Relaxed crystal structures

CrOsO4 (P21/c), relaxed in r2SCAN+U:
{"group": "P2_1/c", "cell": {"a": 5.461, "b": 4.568, "c": 5.468, "beta": 113.25}, "sites": [["Cr", "2a", 0, 0, 0], ["Os", "2d", 0.5, 0, 0.5], ["O", "4e", 0.8431, 0.3067, 0.147], ["O", "4e", 0.3519, 0.3019, 0.6567]]}
